Relaxed surfaces of ZrO2 (Pbca)

Miller indices refer to the conventional cell with roughly a = 9.9 Å, b = 5.9 Å, c = 5.5 Å. A slab's termination, or an adsorbate's site, needn't be the most stable one. Unless it was free, the lattice is the bulk crystal's, which may come from another functional.

A (210) slab with F added as an adsorbate (1 F, 32 O and 16 Zr atoms, net moment 1 μB), relaxed in r2SCAN with the first 24 atoms held:
49
Lattice="5.5522 0 0 0 15.273 0 0 0 21.3464" pbc="T T F"
O 3.067 7.555 6.316
O 5.262 15.191 6.316
O 2.021 3.754 6.387
O 0.755 11.391 6.387
O 4.682 4.638 6.918
O 3.647 12.274 6.918
O 2.662 0.923 7.075
Zr 4.633 6.685 7.137
O 0.114 8.559 7.075
Zr 3.696 14.322 7.137
Zr 3.555 2.829 7.172
Zr 4.773 10.466 7.172
Zr 0.794 0.42 7.904
O 5.481 2.311 7.883
Zr 1.982 8.057 7.904
O 2.848 9.947 7.883
Zr 0.919 4.168 7.971
O 0.992 6.213 7.967
Zr 1.857 11.804 7.971
O 1.785 13.849 7.967
O 3.721 6.999 8.817
O 4.607 14.636 8.817
O 2.722 3.346 8.879
O 0.054 10.983 8.879
O 0.95 0.667 10.019
O 1.852 8.298 10.016
O 2.85 11.949 9.966
O 0.046 4.258 10.092
O 3.747 1.408 10.731
Zr 3.736 3.451 10.74
Zr 3.623 7.232 10.929
O 4.582 9.081 10.893
Zr 4.66 11.132 10.884
Zr 4.772 14.885 10.94
O 2.791 5.319 10.964
O 0.094 12.988 10.967
Zr 1.879 0.998 11.703
O 5.469 6.724 11.74
Zr 0.948 8.599 11.703
Zr 2.022 12.474 11.674
O 2.897 14.393 11.79
O 0.904 10.654 11.918
O 2.114 3.021 11.978
Zr 1.062 4.963 12.037
O 5.054 3.636 12.285
O 0.286 0.159 12.514
O 2.488 7.656 12.494
O 3.555 11.549 12.46
F 1.336 5.173 13.912

A (210) slab with F added as an adsorbate (1 F, 32 O and 16 Zr atoms, net moment 1 μB), relaxed in r2SCAN with the first 24 atoms held:
49
Lattice="5.5522 0 0 0 15.273 0 0 0 21.3464" pbc="T T F"
O 3.067 7.555 6.316
O 5.262 15.191 6.316
O 2.021 3.754 6.387
O 0.755 11.391 6.387
O 4.682 4.638 6.918
O 3.647 12.274 6.918
O 2.662 0.923 7.075
Zr 4.633 6.685 7.137
O 0.114 8.559 7.075
Zr 3.696 14.322 7.137
Zr 3.555 2.829 7.172
Zr 4.773 10.466 7.172
Zr 0.794 0.42 7.904
O 5.481 2.311 7.883
Zr 1.982 8.057 7.904
O 2.848 9.947 7.883
Zr 0.919 4.168 7.971
O 0.992 6.213 7.967
Zr 1.857 11.804 7.971
O 1.785 13.849 7.967
O 3.721 6.999 8.817
O 4.607 14.636 8.817
O 2.722 3.346 8.879
O 0.054 10.983 8.879
O 0.939 0.643 10.027
O 5.529 4.305 9.967
O 2.809 11.888 9.972
O 1.782 8.221 10.056
O 2.717 5.272 10.614
O 4.655 9.022 10.736
Zr 3.77 3.441 10.844
O 3.778 1.408 10.877
Zr 3.516 7.22 10.914
Zr 4.634 11.08 10.87
Zr 4.758 14.828 10.947
O 0.063 12.939 10.956
Zr 1.856 0.966 11.699
Zr 0.829 4.847 11.713
Zr 0.842 8.513 11.719
Zr 1.988 12.405 11.684
O 2.871 14.339 11.746
O 5.255 6.749 11.834
O 1.939 3.036 11.912
O 0.821 10.59 11.943
O 2.188 6.398 12.321
O 4.796 3.943 12.447
O 0.294 0.086 12.524
F 2.777 8.694 12.475
O 3.539 11.526 12.458

A (210) slab (32 O and 16 Zr atoms), relaxed in r2SCAN with the first 24 atoms held:
48
Lattice="5.5522 0 0 0 15.273 0 0 0 21.3464" pbc="T T F"
O 3.067 7.555 6.316
O 5.262 15.191 6.316
O 2.021 3.754 6.387
O 0.755 11.391 6.387
O 4.682 4.638 6.918
O 3.647 12.274 6.918
O 2.662 0.923 7.075
Zr 4.633 6.685 7.137
O 0.114 8.559 7.075
Zr 3.696 14.322 7.137
Zr 3.555 2.829 7.172
Zr 4.773 10.466 7.172
Zr 0.794 0.42 7.904
O 5.481 2.311 7.883
Zr 1.982 8.057 7.904
O 2.848 9.947 7.883
Zr 0.919 4.168 7.971
O 0.992 6.213 7.967
Zr 1.857 11.804 7.971
O 1.785 13.849 7.967
O 3.721 6.999 8.817
O 4.607 14.636 8.817
O 2.722 3.346 8.879
O 0.054 10.983 8.879
O 0.945 0.635 10.029
O 5.497 4.289 9.964
O 1.834 8.276 10.03
O 2.83 11.927 9.967
O 3.768 1.425 10.879
Zr 3.692 3.47 10.874
Zr 3.571 7.218 10.942
O 4.563 9.062 10.877
Zr 4.633 11.106 10.874
Zr 4.759 14.853 10.942
O 2.704 5.327 10.962
O 0.072 12.963 10.963
Zr 1.857 0.951 11.709
Zr 0.778 4.808 11.671
Zr 0.921 8.59 11.71
Zr 1.997 12.444 11.675
O 5.44 6.715 11.769
O 2.889 14.351 11.772
O 1.905 2.999 11.926
O 0.87 10.637 11.93
O 0.291 0.083 12.53
O 4.797 3.885 12.457
O 2.488 7.72 12.531
O 3.531 11.518 12.459

A (210) slab (32 O and 16 Zr atoms), relaxed in HSE06+D4 with the first 24 atoms held:
48
Lattice="5.5522 0 0 0 15.273 0 0 0 21.3464" pbc="T T F"
O 3.067 7.555 6.316
O 5.262 15.191 6.316
O 2.021 3.754 6.387
O 0.755 11.391 6.387
O 4.682 4.638 6.918
O 3.647 12.274 6.918
O 2.662 0.923 7.075
Zr 4.633 6.685 7.137
O 0.114 8.559 7.075
Zr 3.696 14.322 7.137
Zr 3.555 2.829 7.172
Zr 4.773 10.466 7.172
Zr 0.794 0.42 7.904
O 5.481 2.311 7.883
Zr 1.982 8.057 7.904
O 2.848 9.947 7.883
Zr 0.919 4.168 7.971
O 0.992 6.213 7.967
Zr 1.857 11.804 7.971
O 1.785 13.849 7.967
O 3.721 6.999 8.817
O 4.607 14.636 8.817
O 2.722 3.346 8.879
O 0.054 10.983 8.879
O 5.492 4.288 9.94
O 2.836 11.925 9.94
O 0.94 0.635 10.004
O 1.836 8.272 10.004
O 3.774 1.435 10.877
Zr 3.691 3.479 10.857
Zr 3.567 7.227 10.922
O 4.555 9.072 10.877
Zr 4.637 11.115 10.857
Zr 4.761 14.864 10.922
O 2.709 5.334 10.959
O 0.067 12.971 10.959
Zr 0.778 4.815 11.626
Zr 1.998 12.451 11.626
Zr 1.861 0.958 11.664
O 5.444 6.721 11.708
Zr 0.915 8.594 11.664
O 2.885 14.358 11.708
O 1.899 3.003 11.869
O 0.877 10.64 11.869
O 4.806 3.906 12.418
O 3.522 11.542 12.418
O 0.305 0.098 12.488
O 2.471 7.735 12.488

A (210) slab with F added as an adsorbate (1 F, 32 O and 16 Zr atoms, net moment 1 μB), relaxed in HSE06+D4 with the first 24 atoms held:
49
Lattice="5.5522 0 0 0 15.273 0 0 0 21.3464" pbc="T T F"
O 3.067 7.555 6.316
O 5.262 15.191 6.316
O 2.021 3.754 6.387
O 0.755 11.391 6.387
O 4.682 4.638 6.918
O 3.647 12.274 6.918
O 2.662 0.923 7.075
Zr 4.633 6.685 7.137
O 0.114 8.559 7.075
Zr 3.696 14.322 7.137
Zr 3.555 2.829 7.172
Zr 4.773 10.466 7.172
Zr 0.794 0.42 7.904
O 5.481 2.311 7.883
Zr 1.982 8.057 7.904
O 2.848 9.947 7.883
Zr 0.919 4.168 7.971
O 0.992 6.213 7.967
Zr 1.857 11.804 7.971
O 1.785 13.849 7.967
O 3.721 6.999 8.817
O 4.607 14.636 8.817
O 2.722 3.346 8.879
O 0.054 10.983 8.879
O 2.857 11.943 9.938
O 0.956 0.66 9.991
O 1.863 8.299 9.99
O 0.039 4.238 10.087
O 3.77 1.417 10.732
Zr 3.734 3.454 10.711
Zr 3.631 7.248 10.908
O 4.587 9.09 10.882
Zr 4.667 11.138 10.865
Zr 4.784 14.889 10.919
O 2.807 5.327 10.951
O 0.096 12.991 10.954
Zr 2.027 12.478 11.626
Zr 1.894 0.999 11.654
O 5.487 6.734 11.671
Zr 0.953 8.608 11.659
O 2.904 14.395 11.724
O 2.095 3.022 11.902
O 0.912 10.658 11.861
Zr 1.06 4.965 11.957
O 5.037 3.65 12.278
O 3.551 11.569 12.417
O 0.315 0.165 12.469
O 2.493 7.691 12.45
F 1.318 5.17 13.828
